Relaxed structures: Cmcm TaB(001) on Fm-3m SrTe(100)

8 cells of TaB(001) on 5 of SrTe(100), with [100] along [001]; the film is strained by +2.0% and −3.6% in the plane and +0.3% along its normal. The learned potential PET-MAD placed the film on the substrate, for up to three pairs of terminations. DFT then relaxed up to 6 Å on each side of the interface, with the rest of the substrate held and the rest of the film rigid, and the same atoms of each slab alone.

The interface (64 B, 30 Sr, 64 Ta and 30 Te atoms), relaxed in r2SCAN+rVV10:
188
Lattice="4.723 4.723 0 -14.169 9.446 0 0 0 44.8" pbc="T T F"
Te 0.004 0.004 7.143
Te -4.719 4.727 7.143
Te 0.004 4.727 7.143
Te -9.442 9.45 7.143
Te -4.719 9.45 7.143
Sr -2.355 2.364 7.27
Sr -7.078 7.087 7.27
Sr -2.355 7.087 7.27
Sr -11.801 11.81 7.27
Sr -7.078 11.81 7.27
Sr 0.007 0.005 10.485
Te -2.358 2.365 10.528
Te 2.365 2.365 10.528
Sr -4.716 4.728 10.485
Sr 0.007 4.728 10.485
Te -7.081 7.089 10.528
Te -2.358 7.089 10.528
Sr -9.439 9.45 10.485
Sr -4.716 9.45 10.485
Te -7.081 11.812 10.528
Te 0 0 13.835
Sr -2.361 2.361 13.835
Sr 2.361 2.361 13.835
Te -4.723 4.723 13.835
Te 0 4.723 13.835
Sr -7.084 7.085 13.835
Sr -2.362 7.085 13.835
Te -9.446 9.446 13.835
Te -4.723 9.446 13.835
Sr -7.085 11.808 13.835
Sr 0 0 17.175
Te -2.361 2.361 17.175
Te 2.361 2.361 17.175
Sr -4.723 4.723 17.175
Sr 0 4.723 17.175
Te -7.084 7.085 17.175
Te -2.362 7.085 17.175
Sr -9.446 9.446 17.175
Sr -4.723 9.446 17.175
Te -7.085 11.808 17.175
Sr -2.365 2.351 20.445
Te -4.73 4.715 20.466
Te -0.005 4.715 20.487
Sr -7.125 7.111 20.488
Sr -2.401 7.109 20.494
Te -4.705 9.413 20.472
Te -9.477 9.463 20.459
Sr -11.787 11.773 20.536
Sr -7.048 11.756 20.554
Te -9.448 14.156 20.581
Te -2.458 2.433 23.698
Sr -4.773 4.737 23.705
Sr 0.025 4.677 23.699
Te -7.182 7.153 23.725
Sr -9.487 9.461 23.778
Sr -0.139 0.105 23.917
Sr -4.68 9.376 23.89
Te -6.935 11.631 23.854
Te -2.437 7.126 24.081
Te -11.748 11.714 24.111
Ta -2.324 2.278 26.62
Ta -8.147 8.101 26.633
B -4.148 4.104 26.729
Ta -4.03 6.439 26.699
Ta -1.762 8.707 26.699
Ta -12.317 9.986 26.688
Ta -5.93 10.607 26.689
Ta -10.032 12.271 26.686
B 0.007 2.338 26.768
B 2.339 4.673 26.767
B -8.282 5.804 26.756
B -5.849 8.238 26.757
B -9.956 9.911 26.756
B -7.7 12.378 26.785
Ta 0.019 4.657 26.866
B -1.704 6.382 26.88
Ta -0.624 0.579 28.168
Ta 1.734 2.945 28.221
Ta -2.434 4.697 28.218
B -4.849 4.803 28.227
B -8.971 6.547 28.24
Ta -6.536 6.491 28.184
Ta -0.018 7.112 28.217
Ta -10.665 8.253 28.197
B -6.593 8.925 28.24
Ta -4.175 8.852 28.192
Ta -8.297 10.62 28.196
B -10.709 10.663 28.239
B -0.715 2.983 28.281
B 1.693 5.391 28.282
B -2.461 7.139 28.294
B -8.382 13.059 28.269
Ta -2.348 2.301 29.829
B 0.049 2.253 29.83
B -4.086 4.04 29.839
B 2.423 4.627 29.83
Ta 0.016 4.66 29.833
B -8.213 5.804 29.824
Ta -4.121 6.436 29.821
B -1.723 6.399 29.85
Ta -8.245 8.2 29.811
B -5.85 8.167 29.824
Ta -1.76 8.797 29.821
B -9.978 9.932 29.823
Ta -12.38 9.973 29.815
Ta -5.89 10.566 29.814
Ta -10.02 12.334 29.815
B -7.624 12.3 29.828
Ta -0.635 0.589 31.388
B -0.678 2.989 31.41
Ta 1.727 2.95 31.391
Ta -2.409 4.725 31.393
B -4.815 4.768 31.401
B 1.687 5.354 31.411
B -8.946 6.536 31.399
Ta -6.543 6.497 31.386
B -2.454 7.129 31.413
Ta -0.048 7.086 31.393
Ta -10.673 8.265 31.389
B -6.584 8.898 31.4
Ta -4.181 8.858 31.388
Ta -8.311 10.627 31.388
B -10.713 10.665 31.401
B -8.355 13.031 31.403
Ta -2.354 2.304 32.976
B 0.05 2.269 32.977
B -4.083 4.04 32.977
B 2.411 4.63 32.977
Ta 0.007 4.665 32.976
B -8.215 5.811 32.977
Ta -4.126 6.436 32.976
B -1.721 6.401 32.977
Ta -8.258 8.207 32.976
B -5.854 8.172 32.977
Ta -1.764 8.798 32.976
B -9.986 9.944 32.977
Ta -12.391 9.979 32.976
Ta -5.897 10.569 32.976
Ta -10.029 12.34 32.976
B -7.625 12.305 32.977
B -0.684 2.994 34.542
B -4.816 4.765 34.542
B 1.678 5.356 34.542
B -8.949 6.536 34.542
B -2.455 7.127 34.542
B -6.587 8.898 34.542
B -10.72 10.669 34.542
B -8.358 13.03 34.542
Ta -0.641 0.593 34.554
Ta 1.72 2.954 34.554
Ta -2.412 4.726 34.554
Ta -6.545 6.497 34.554
Ta -0.051 7.087 34.554
Ta -10.678 8.268 34.554
Ta -4.184 8.858 34.554
Ta -8.316 10.629 34.554
B 0.061 2.25 36.108
B -4.071 4.021 36.108
B 2.423 4.612 36.108
B -8.204 5.792 36.108
B -1.71 6.383 36.108
B -5.842 8.154 36.108
B -9.975 9.925 36.108
B -7.613 12.286 36.108
Ta -2.356 2.308 36.173
Ta 0.005 4.67 36.173
Ta -4.127 6.441 36.173
Ta -8.26 8.212 36.173
Ta -1.766 8.802 36.173
Ta -12.392 9.983 36.173
Ta -5.898 10.573 36.173
Ta -10.031 12.345 36.173
B -0.63 2.942 37.617
B -4.763 4.713 37.617
B 1.731 5.303 37.617
B -8.895 6.484 37.617
B -2.401 7.074 37.617
B -6.534 8.845 37.617
B -10.667 10.617 37.617
B -8.305 12.978 37.617
Ta -0.674 0.624 37.675
Ta 1.688 2.986 37.675
Ta -2.445 4.757 37.675
Ta -6.577 6.528 37.675
Ta -0.083 7.118 37.675
Ta -10.71 8.299 37.675
Ta -4.216 8.889 37.675
Ta -8.348 10.661 37.675

The strained slab of Cmcm TaB(001) alone (64 B and 64 Ta atoms), relaxed in r2SCAN+rVV10:
128
Lattice="4.723 4.723 0 -14.169 9.446 0 0 0 24" pbc="T T F"
Ta -2.317 2.266 6.537
Ta 0.045 4.628 6.537
Ta -4.088 6.399 6.537
Ta -8.22 8.17 6.537
Ta -1.726 8.76 6.537
Ta -12.353 9.941 6.538
Ta -5.859 10.531 6.537
Ta -9.992 12.303 6.537
B 0.011 2.302 6.574
B -4.122 4.073 6.574
B 2.372 4.664 6.574
B -8.255 5.844 6.574
B -1.761 6.435 6.574
B -5.893 8.206 6.574
B -10.026 9.977 6.574
B -7.664 12.338 6.574
Ta -0.626 0.578 8.012
Ta 1.735 2.939 8.012
Ta -2.397 4.71 8.012
Ta -6.53 6.481 8.012
Ta -0.036 7.072 8.012
Ta -10.663 8.252 8.012
Ta -4.169 8.843 8.012
Ta -8.301 10.614 8.012
B -0.69 3.001 8.074
B -4.822 4.772 8.074
B 1.672 5.363 8.074
B -8.955 6.543 8.074
B -2.461 7.134 8.074
B -6.593 8.905 8.074
B -10.726 10.676 8.074
B -8.364 13.037 8.074
Ta -2.342 2.291 9.63
B 0.058 2.254 9.641
B -4.075 4.025 9.641
B 2.419 4.615 9.641
Ta 0.02 4.653 9.63
B -8.208 5.796 9.641
Ta -4.113 6.424 9.63
B -1.713 6.386 9.641
Ta -8.245 8.195 9.63
B -5.846 8.158 9.641
Ta -1.751 8.786 9.63
B -9.979 9.929 9.641
Ta -12.378 9.966 9.63
Ta -5.884 10.557 9.63
Ta -10.017 12.328 9.63
B -7.617 12.29 9.641
Ta -0.634 0.584 11.203
Ta 1.728 2.946 11.203
B -0.675 2.985 11.216
Ta -2.405 4.717 11.203
B -4.807 4.756 11.216
B 1.687 5.346 11.216
B -8.94 6.527 11.216
Ta -6.537 6.488 11.203
B -2.446 7.117 11.216
Ta -0.043 7.078 11.203
Ta -10.67 8.259 11.203
Ta -4.176 8.849 11.203
B -6.578 8.888 11.216
Ta -8.309 10.62 11.203
B -10.711 10.66 11.216
B -8.349 13.021 11.216
Ta -2.351 2.297 12.787
B 0.053 2.262 12.787
B -4.079 4.033 12.787
B 2.415 4.624 12.787
Ta 0.01 4.659 12.787
B -8.212 5.804 12.787
Ta -4.122 6.43 12.787
B -1.718 6.395 12.787
Ta -8.255 8.201 12.787
B -5.85 8.166 12.787
Ta -1.761 8.791 12.787
B -9.983 9.937 12.787
Ta -12.387 9.972 12.787
Ta -5.893 10.562 12.787
Ta -10.026 12.333 12.787
B -7.622 12.298 12.787
Ta -0.638 0.586 14.365
Ta 1.724 2.948 14.365
B -0.68 2.987 14.353
Ta -2.409 4.719 14.365
B -4.813 4.759 14.353
B 1.681 5.349 14.353
B -8.945 6.53 14.353
Ta -6.542 6.49 14.365
B -2.451 7.12 14.353
Ta -0.048 7.081 14.365
Ta -10.674 8.261 14.365
B -6.584 8.891 14.353
Ta -4.18 8.852 14.365
Ta -8.313 10.623 14.365
B -10.717 10.662 14.353
B -8.355 13.024 14.353
B 0.065 2.243 15.918
B -4.068 4.015 15.918
B 2.426 4.605 15.918
B -8.2 5.786 15.918
B -1.706 6.376 15.918
B -5.839 8.147 15.918
B -9.972 9.918 15.918
B -7.61 12.28 15.918
Ta -2.353 2.302 15.983
Ta 0.009 4.663 15.983
Ta -4.124 6.434 15.983
Ta -8.256 8.205 15.983
Ta -1.762 8.796 15.983
Ta -12.389 9.976 15.983
Ta -5.895 10.567 15.983
Ta -10.027 12.338 15.983
B -0.627 2.935 17.428
B -4.759 4.706 17.428
B 1.735 5.297 17.428
B -8.892 6.477 17.428
B -2.398 7.068 17.428
B -6.53 8.839 17.428
B -10.663 10.61 17.428
B -8.302 12.972 17.428
Ta -0.67 0.618 17.486
Ta 1.691 2.979 17.486
Ta -2.441 4.75 17.486
Ta -6.574 6.521 17.486
Ta -0.08 7.112 17.486
Ta -10.707 8.292 17.486
Ta -4.213 8.883 17.486
Ta -8.345 10.654 17.486
